Relaxed structures: Fm-3m SrF2(111) on R3m MoS2(0001)

4 cells of SrF2(111) on 7 of MoS2(0001), with [01-1] along [41-50]; the film is strained by +3.0% and +3.0% in the plane and −2.5% along its normal. The learned potential PET-MAD placed the film on the substrate, for up to three pairs of terminations. DFT then relaxed up to 6 Å on each side of the interface, with the rest of the substrate held and the rest of the film rigid, and the same atoms of each slab alone.

The interface (48 F, 28 Mo, 56 S and 24 Sr atoms), relaxed in r2SCAN+rVV10:
156
Lattice="-1.5888 8.2555 0 -6.3551 -5.5037 0 0 0 56" pbc="T T F"
S -6.357 -1.825 6.98
S -3.18 -1.825 6.98
S -4.768 0.927 6.98
S -1.591 0.926 6.98
S -6.357 3.678 6.98
S -3.18 3.678 6.98
S -1.591 6.43 6.98
Mo -4.769 -2.743 8.534
Mo -6.358 0.008 8.534
Mo -3.18 0.008 8.534
Mo -0.003 0.009 8.534
Mo -4.769 2.76 8.534
Mo -1.591 2.76 8.534
Mo -3.18 5.512 8.534
S -6.357 -1.824 10.088
S -3.18 -1.824 10.088
S -4.768 0.928 10.088
S -1.591 0.928 10.088
S -6.357 3.679 10.088
S -3.179 3.679 10.088
S -1.591 6.431 10.088
S -4.766 -2.752 13.123
S -6.355 0 13.123
S -3.178 0 13.123
S 0 0 13.123
S -4.766 2.752 13.123
S -1.589 2.752 13.123
S -3.178 5.504 13.123
Mo -6.355 -3.669 14.677
Mo -4.766 -0.917 14.677
Mo -1.589 -0.917 14.677
Mo -6.355 1.835 14.677
Mo -3.178 1.835 14.677
Mo -4.766 4.586 14.677
Mo -1.589 4.586 14.677
S -4.766 -2.752 16.232
S -6.355 0 16.232
S -3.178 0 16.232
S 0 0 16.232
S -4.766 2.752 16.232
S -1.589 2.752 16.232
S -3.178 5.504 16.232
S -6.355 -3.669 19.326
S -4.766 -0.917 19.326
S -1.589 -0.917 19.326
S -6.355 1.835 19.326
S -3.178 1.835 19.326
S -4.766 4.586 19.326
S -1.589 4.586 19.326
Mo -6.355 -1.835 20.88
Mo -3.178 -1.835 20.88
Mo -4.766 0.917 20.88
Mo -1.589 0.917 20.88
Mo -6.355 3.669 20.88
Mo -3.178 3.669 20.88
Mo -1.589 6.421 20.88
S -6.355 -3.669 22.435
S -4.766 -0.917 22.435
S -1.589 -0.917 22.435
S -6.355 1.835 22.435
S -3.178 1.835 22.435
S -4.766 4.586 22.435
S -1.589 4.586 22.435
S -6.351 -1.857 25.497
S -3.174 -1.852 25.499
S -4.762 0.903 25.48
S -1.585 0.907 25.5
S -6.36 3.654 25.495
S -3.171 3.658 25.497
S -1.591 6.405 25.493
Mo -6.35 -0.017 27.035
Mo -3.177 -0.013 27.043
Mo -4.767 2.736 27.037
Mo -4.761 -2.77 27.054
Mo -1.587 2.739 27.057
Mo -3.175 5.488 27.053
Mo -1.59 8.234 27.052
S -6.343 -1.845 28.604
S -3.175 -1.841 28.609
S -4.768 0.907 28.578
S -1.591 0.905 28.608
S -6.357 3.642 28.602
S -3.185 3.651 28.606
S -1.575 6.396 28.601
F -1.511 3.406 31.343
F -5.479 4.796 31.332
F -2.31 7.562 31.34
F -4.684 0.65 31.448
Sr -5.484 -1.638 32.075
Sr -2.298 1.122 32.077
Sr -6.279 2.504 32.075
Sr -3.1 5.251 32.058
F -6.27 -3.924 32.848
F -3.087 -1.187 32.846
F -7.088 0.205 32.837
F -3.894 2.971 32.84
F -5.484 -1.631 34.507
F -2.302 1.123 34.508
F -6.277 2.498 34.505
F -3.097 5.247 34.501
Sr -6.276 -3.924 35.297
Sr -3.097 -1.173 35.291
Sr -7.072 0.204 35.289
Sr -3.892 2.957 35.29
F -4.687 0.663 36.064
F -1.51 3.414 36.064
F -5.481 4.79 36.064
F -2.304 7.542 36.064
F -6.277 -3.924 37.756
F -3.099 -1.172 37.756
F -7.071 0.204 37.756
F -3.894 2.955 37.756
Sr -4.687 0.663 38.535
Sr -1.51 3.415 38.535
Sr -5.482 4.791 38.535
Sr -2.304 7.543 38.535
F -5.481 -1.631 39.315
F -2.304 1.121 39.315
F -6.276 2.497 39.315
F -3.098 5.249 39.315
F -4.688 0.662 41.007
F -1.51 3.414 41.007
F -5.482 4.79 41.007
F -2.305 7.542 41.007
Sr -5.482 -1.63 41.785
Sr -2.304 1.122 41.785
Sr -6.276 2.498 41.785
Sr -3.098 5.249 41.785
F -6.276 -3.924 42.565
F -3.098 -1.172 42.565
F -7.07 0.204 42.565
F -3.893 2.956 42.565
F -5.482 -1.631 44.257
F -2.305 1.121 44.257
F -6.277 2.497 44.257
F -3.099 5.249 44.257
Sr -6.279 -3.928 45.037
Sr -3.101 -1.176 45.037
Sr -7.073 0.2 45.037
Sr -3.895 2.952 45.037
F -4.688 0.664 45.823
F -1.51 3.416 45.823
F -5.482 4.792 45.823
F -2.305 7.544 45.823
F -6.276 -3.922 47.486
F -3.099 -1.17 47.486
F -7.071 0.206 47.486
F -3.893 2.958 47.486
Sr -4.686 0.663 48.268
Sr -1.508 3.415 48.268
Sr -5.48 4.791 48.268
Sr -2.303 7.543 48.268
F -5.483 -1.626 49.016
F -2.306 1.126 49.016
F -6.278 2.502 49.016
F -3.1 5.254 49.016

The strained slab of Fm-3m SrF2(111) alone (48 F and 24 Sr atoms), relaxed in r2SCAN+rVV10:
72
Lattice="-1.5888 8.2555 0 -6.3551 -5.5037 0 0 0 30.72" pbc="T T F"
F -4.688 0.667 6.507
F -1.511 3.415 6.505
F -5.481 4.793 6.508
F -2.302 7.544 6.505
Sr -5.483 -1.631 7.252
Sr -2.305 1.121 7.253
Sr -6.277 2.497 7.253
Sr -3.1 5.249 7.253
F -6.277 -3.922 8.036
F -3.101 -1.173 8.033
F -7.073 0.203 8.038
F -3.895 2.955 8.034
F -5.481 -1.629 9.695
F -2.304 1.123 9.697
F -6.277 2.498 9.694
F -3.098 5.25 9.696
Sr -6.277 -3.926 10.483
Sr -3.101 -1.173 10.483
Sr -7.072 0.202 10.484
Sr -3.895 2.955 10.484
F -4.69 0.662 11.263
F -1.512 3.414 11.263
F -5.484 4.79 11.263
F -2.306 7.541 11.263
F -6.279 -3.925 12.955
F -3.102 -1.173 12.955
F -7.074 0.203 12.955
F -3.896 2.955 12.955
Sr -4.69 0.662 13.734
Sr -1.512 3.414 13.734
Sr -5.484 4.79 13.734
Sr -2.307 7.542 13.734
F -5.484 -1.631 14.514
F -2.306 1.12 14.514
F -6.278 2.496 14.514
F -3.101 5.248 14.514
F -4.691 0.661 16.206
F -1.513 3.413 16.206
F -5.485 4.789 16.206
F -2.307 7.541 16.206
Sr -5.484 -1.631 16.985
Sr -2.307 1.121 16.985
Sr -6.279 2.497 16.985
Sr -3.101 5.249 16.985
F -6.278 -3.925 17.764
F -3.101 -1.173 17.764
F -7.073 0.203 17.764
F -3.895 2.955 17.764
F -5.485 -1.632 19.456
F -2.307 1.12 19.456
F -6.279 2.496 19.456
F -3.102 5.248 19.456
Sr -6.281 -3.929 20.237
Sr -3.103 -1.177 20.237
Sr -7.075 0.199 20.237
Sr -3.898 2.951 20.237
F -4.691 0.663 21.022
F -1.513 3.415 21.022
F -5.485 4.791 21.022
F -2.307 7.543 21.022
F -6.279 -3.923 22.686
F -3.101 -1.171 22.686
F -7.073 0.205 22.686
F -3.896 2.957 22.686
Sr -4.688 0.662 23.468
Sr -1.511 3.414 23.468
Sr -5.483 4.79 23.468
Sr -2.305 7.542 23.468
F -5.486 -1.627 24.215
F -2.308 1.125 24.215
F -6.28 2.501 24.215
F -3.103 5.253 24.215
